Monoclinic Lu2AgP2O from first principles

Lu2AgP2O was built from La2AgP2O (C2/m; itself a constructed crystal) by replacing La by Lu.

Method
The geometry is from r2SCAN (our DFT code, 500 eV cutoff) under symmetry constraints. Single-point runs followed with the hybrid HSE06 (our DFT code). Values from PBEsol (our DFT code) follow a separate relaxation.

Computing times, on virtual CPUs of a shared AMD EPYC server
Method | k-points | One run
r2SCAN (our DFT code) | 7×7×7 | 2.3 min on 2 CPUs
r2SCAN (VASP) | 7×7×7 | not given
PBEsol (our DFT code) | 7×7×7 | 1.9 min on 1 CPU
r2SCAN+D3(BJ)-ATM (our DFT code) | 7×7×7 | 76 s on 2 CPUs
HSE03 (our DFT code) | 4×4×4 | 2.3 min on 4 CPUs
HSE06 (our DFT code) | 7×7×7 | 4.4 min on 16 CPUs
One run is the wall time to compute the 12-atom cell from scratch, at fixed geometry with those k-points, plus any analysis of its bands, orbitals and charges, which differs between methods.

The formation energy's elemental references include orthorhombic P. The density of states is a broadened average over interpolated bands, and can be 20% or more from the value at the Fermi level itself.

Structure
The crystal is monoclinic (C2/m). Its primitive cell in POSCAR format:
Lu2AgP2O
1.0
0 -3.9745 0
-7.277 1.9873 0.6337
-0.379 1.9873 -7.3126
O P Ag Lu
2 4 2 4
Direct
0.7119 0.0498 0.374
0.2881 0.9502 0.626
0.8592 0.768 0.9503
0.1408 0.232 0.0497
0.5372 0.6372 0.4371
0.4628 0.3628 0.5629
0.6444 0.3926 0.8963
0.3556 0.6074 0.1037
0.8772 0.0619 0.6925
0.1228 0.9381 0.3075
0.816 0.3328 0.2992
0.184 0.6672 0.7008

Stability
At 0 K, PBEsol finds no imaginary vibration at the zone centre.

Properties
Property | Method and value
Band gap (eV) | r2SCAN gives 0.09, HSE06 gives 0.34, PBEsol gives 0.00
Formation energy (eV/atom) | r2SCAN gives −1.754, PBEsol gives −1.631
Volume per atom (Å³) | r2SCAN gives 17.70, PBEsol gives 17.06
Bulk modulus (GPa) | PBEsol gives 103
Density of states within 0.4 eV of E_F (states/eV per atom) | PBEsol gives 0.08
Shear modulus (GPa) | PBEsol gives 40